Relaxed structures: Fm-3m KF(100) on I4/mmm Bi2O2Se(101)

7 cells of KF(100) on 4 of Bi2O2Se(101), with [01-3] along [13-1]; the film is strained by +3.9% and −1.6% in the plane and −0.1% along its normal. The learned potential PET-MAD placed the film on the substrate, for up to three pairs of terminations. DFT then relaxed up to 6 Å on each side of the interface, with the rest of the substrate held and the rest of the film rigid, and the same atoms of each slab alone.

The interface (48 Bi, 49 F, 49 K, 48 O and 24 Se atoms), relaxed in r2SCAN+rVV10:
218
Lattice="-5.8267 6.4131 0 -9.7112 -6.4131 0 0 0 53.76" pbc="T T F"
Bi -9.727 -5.056 7.345
Bi -11.669 1.358 7.345
Bi -7.784 1.358 7.345
Bi -3.9 1.358 7.345
O -11.655 -3.82 7.521
O -7.77 -3.82 7.521
O -9.713 2.593 7.521
O -5.828 2.593 7.521
Se -13.59 -0.577 8.445
Se -9.706 -0.577 8.445
Se -5.821 -0.577 8.445
Se -1.937 -0.577 8.445
O -9.712 -4.182 9.324
O -11.654 2.232 9.324
O -7.77 2.232 9.324
O -3.885 2.232 9.324
Bi -11.656 -2.987 9.534
Bi -7.772 -2.987 9.534
Bi -9.714 3.426 9.534
Bi -5.829 3.426 9.534
Bi -9.712 -5.953 10.92
Bi -11.654 0.46 10.92
Bi -7.77 0.46 10.92
Bi -3.885 0.46 10.92
O -7.769 -4.659 11.205
O -9.711 1.754 11.205
O -5.827 1.754 11.205
O -1.942 1.754 11.205
Se -13.596 -1.707 12.125
Se -9.711 -1.707 12.125
Se -5.827 -1.707 12.125
Se -7.769 4.706 12.125
O -9.711 -5.208 13.051
O -11.653 1.205 13.051
O -7.769 1.205 13.051
O -3.884 1.205 13.051
Bi -11.653 -4.006 13.433
Bi -7.769 -4.006 13.433
Bi -9.711 2.407 13.433
Bi -5.827 2.407 13.433
Bi -11.653 -0.585 14.52
Bi -7.769 -0.585 14.52
Bi -3.884 -0.585 14.52
Bi -5.827 5.828 14.52
O -13.596 0.617 14.902
O -9.711 0.617 14.902
O -5.827 0.617 14.902
O -1.942 0.617 14.902
Se -9.711 -2.884 15.827
Se -5.827 -2.884 15.827
Se -7.769 3.529 15.827
Se -3.884 3.529 15.827
O -9.711 -6.385 16.753
O -11.653 0.029 16.753
O -7.769 0.029 16.753
O -3.884 0.029 16.753
Bi -13.596 1.231 17.135
Bi -9.711 1.231 17.135
Bi -5.827 1.231 17.135
Bi -1.942 1.231 17.135
Bi -11.653 -1.762 18.222
Bi -7.769 -1.762 18.222
Bi -3.884 -1.762 18.222
Bi -5.827 4.652 18.222
O -13.596 -0.56 18.604
O -9.711 -0.56 18.604
O -5.827 -0.56 18.604
O -1.942 -0.56 18.604
Se -9.711 -4.06 19.529
Se -11.653 2.353 19.529
Se -7.769 2.353 19.529
Se -3.884 2.353 19.529
O -11.653 -1.148 20.455
O -7.769 -1.148 20.455
O -3.884 -1.148 20.455
O -5.827 5.265 20.455
Bi -13.596 0.054 20.837
Bi -9.711 0.054 20.837
Bi -5.827 0.054 20.837
Bi -1.942 0.054 20.837
Bi -11.653 -2.938 21.924
Bi -7.769 -2.938 21.924
Bi -9.711 3.475 21.924
Bi -5.827 3.475 21.924
O -13.596 -1.736 22.306
O -9.711 -1.736 22.306
O -5.827 -1.736 22.306
O -7.769 4.677 22.306
Se -9.706 -5.26 23.207
Se -11.648 1.164 23.212
Se -7.767 1.166 23.212
Se -3.88 1.153 23.204
O -3.88 -2.284 24.144
O -11.654 -2.291 24.163
O -7.772 -2.292 24.155
O -5.821 4.123 24.153
Bi -13.592 -1.032 24.416
Bi -9.7 -1.037 24.433
Bi -5.83 -1.018 24.445
Bi -1.955 -0.999 24.418
Bi -7.8 -3.974 25.846
Bi -9.708 2.42 25.766
Bi -5.845 2.432 25.814
Bi -11.695 -3.976 25.89
O -5.805 -2.794 26.011
O -7.779 3.621 25.987
O -3.907 3.625 26.009
O -9.687 -2.778 26.05
Se -3.856 0.09 26.943
Se -9.663 -6.294 27.035
Se -7.761 0.027 26.969
Se -11.606 0.064 27.011
O -7.651 -3.284 27.917
O -11.653 -3.145 27.895
O -9.69 3.172 27.863
O -5.864 3.24 27.876
Bi -5.882 -2.028 28.042
Bi -13.731 -1.853 28.01
Bi -9.835 -1.826 28.019
Bi -7.868 4.486 27.997
K -12.932 1.133 30.103
K -9.172 1.671 30.186
F -5.697 -3.105 30.467
F -14.111 -1.391 30.513
F -10.385 -0.646 30.466
K -5.576 2.518 30.524
F -7.927 4.085 30.513
K -0.849 0.166 30.577
K -11.699 -2.896 30.73
F -6.77 0.294 30.746
F -9.346 -4.043 30.773
K -8.03 -1.881 30.837
K -4.384 -0.841 30.786
F -3.202 1.336 30.837
K -5.666 -3.272 33.206
K -14.03 -1.373 33.188
K -10.452 -0.451 33.175
F -0.851 -0.039 33.219
F -12.774 0.904 33.154
F -9.176 1.803 33.151
F -5.558 2.734 33.22
K -7.894 4.062 33.205
K -9.289 -4.169 33.313
F -11.673 -2.751 33.292
F -8.047 -1.863 33.33
F -4.435 -0.97 33.302
K -6.834 0.457 33.295
K -3.206 1.359 33.348
F -9.304 -4.148 35.886
F -5.697 -3.232 35.886
K -11.662 -2.774 35.886
K -8.055 -1.858 35.886
F -14.021 -1.4 35.886
K -4.448 -0.942 35.886
F -10.414 -0.483 35.886
K -0.841 -0.025 35.886
F -6.807 0.433 35.886
K -12.772 0.891 35.886
F -3.2 1.349 35.886
K -9.165 1.807 35.886
K -5.558 2.723 35.886
F -7.917 4.097 35.886
K -9.304 -4.148 38.521
K -5.697 -3.232 38.521
F -11.662 -2.774 38.521
F -8.055 -1.858 38.521
K -14.021 -1.4 38.521
F -4.448 -0.942 38.521
K -10.414 -0.483 38.521
F -0.841 -0.025 38.521
K -6.807 0.433 38.521
F -12.772 0.891 38.521
K -3.2 1.349 38.521
F -9.165 1.807 38.521
F -5.558 2.723 38.521
K -7.917 4.097 38.521
F -9.304 -4.148 41.155
F -5.697 -3.232 41.155
K -11.662 -2.774 41.155
K -8.055 -1.858 41.155
F -14.021 -1.4 41.155
K -4.448 -0.942 41.155
F -10.414 -0.483 41.155
K -0.841 -0.025 41.155
F -6.807 0.433 41.155
K -12.772 0.891 41.155
F -3.2 1.349 41.155
K -9.165 1.807 41.155
K -5.558 2.723 41.155
F -7.917 4.097 41.155
K -9.294 -4.141 43.792
K -5.687 -3.225 43.792
F -11.662 -2.767 43.804
F -8.055 -1.851 43.804
K -14.011 -1.393 43.792
F -4.448 -0.935 43.804
K -10.404 -0.476 43.792
F -0.841 -0.019 43.804
K -6.797 0.44 43.792
F -12.772 0.898 43.804
K -3.19 1.356 43.792
F -9.165 1.814 43.804
F -5.558 2.73 43.804
K -7.907 4.104 43.792
F -9.304 -4.149 46.407
F -5.697 -3.233 46.407
K -11.662 -2.774 46.429
K -8.055 -1.858 46.429
F -14.021 -1.4 46.407
K -4.448 -0.942 46.429
F -10.414 -0.484 46.407
K -0.841 -0.025 46.429
F -6.807 0.432 46.407
K -12.772 0.891 46.429
F -3.2 1.348 46.407
K -9.165 1.807 46.429
K -5.558 2.723 46.429
F -7.917 4.097 46.407

The strained slab of Fm-3m KF(100) alone (49 F and 49 K atoms), relaxed in r2SCAN+rVV10:
98
Lattice="-5.8267 6.4131 0 -9.7112 -6.4131 0 0 0 30.24" pbc="T T F"
F -9.281 -4.147 7.23
F -5.674 -3.231 7.23
K -11.639 -2.773 7.212
K -8.032 -1.857 7.212
F -13.998 -1.399 7.23
K -4.425 -0.941 7.212
F -10.391 -0.483 7.23
K -0.818 -0.025 7.212
F -6.784 0.433 7.23
K -12.749 0.891 7.212
F -3.177 1.35 7.23
K -9.142 1.808 7.212
K -5.535 2.724 7.212
F -7.894 4.098 7.23
F -11.64 -2.773 9.843
F -8.033 -1.857 9.843
F -4.426 -0.94 9.843
F -0.819 -0.024 9.843
F -12.75 0.892 9.843
F -9.143 1.808 9.843
F -5.536 2.724 9.843
K -9.281 -4.147 9.852
K -5.674 -3.231 9.852
K -13.998 -1.399 9.852
K -10.391 -0.483 9.852
K -6.784 0.433 9.852
K -3.176 1.35 9.852
K -7.893 4.098 9.852
F -9.281 -4.148 12.486
F -5.674 -3.232 12.486
K -11.639 -2.773 12.486
K -8.032 -1.857 12.486
F -13.997 -1.399 12.486
K -4.425 -0.941 12.486
F -10.39 -0.483 12.486
K -0.818 -0.025 12.486
F -6.783 0.433 12.486
K -12.749 0.891 12.486
F -3.176 1.349 12.486
K -9.142 1.807 12.486
K -5.535 2.724 12.486
F -7.893 4.098 12.486
K -9.281 -4.148 15.12
K -5.674 -3.232 15.12
F -11.639 -2.773 15.12
F -8.032 -1.857 15.12
K -13.997 -1.399 15.12
F -4.425 -0.941 15.12
K -10.39 -0.483 15.12
F -0.818 -0.025 15.12
K -6.783 0.433 15.12
F -12.749 0.891 15.12
K -3.176 1.349 15.12
F -9.142 1.807 15.12
F -5.535 2.724 15.12
K -7.893 4.098 15.12
F -9.281 -4.148 17.755
F -5.674 -3.232 17.755
K -11.639 -2.773 17.755
K -8.032 -1.857 17.755
F -13.997 -1.399 17.755
K -4.425 -0.941 17.755
F -10.39 -0.483 17.755
K -0.818 -0.025 17.755
F -6.783 0.433 17.755
K -12.749 0.891 17.755
F -3.176 1.349 17.755
K -9.142 1.807 17.755
K -5.535 2.724 17.755
F -7.893 4.098 17.755
K -9.271 -4.141 20.391
K -5.664 -3.224 20.391
F -11.639 -2.767 20.404
F -8.032 -1.851 20.404
K -13.988 -1.392 20.391
F -4.425 -0.934 20.404
K -10.381 -0.476 20.391
F -0.818 -0.018 20.404
K -6.774 0.44 20.391
F -12.749 0.898 20.404
K -3.167 1.356 20.391
F -9.142 1.814 20.404
F -5.535 2.73 20.404
K -7.884 4.105 20.391
F -9.281 -4.148 23.007
F -5.674 -3.232 23.007
K -11.639 -2.774 23.028
K -8.032 -1.857 23.028
F -13.998 -1.4 23.007
K -4.425 -0.941 23.028
F -10.391 -0.484 23.007
K -0.818 -0.025 23.028
F -6.784 0.432 23.007
K -12.748 0.891 23.028
F -3.177 1.349 23.007
K -9.141 1.807 23.028
K -5.535 2.723 23.028
F -7.894 4.097 23.007
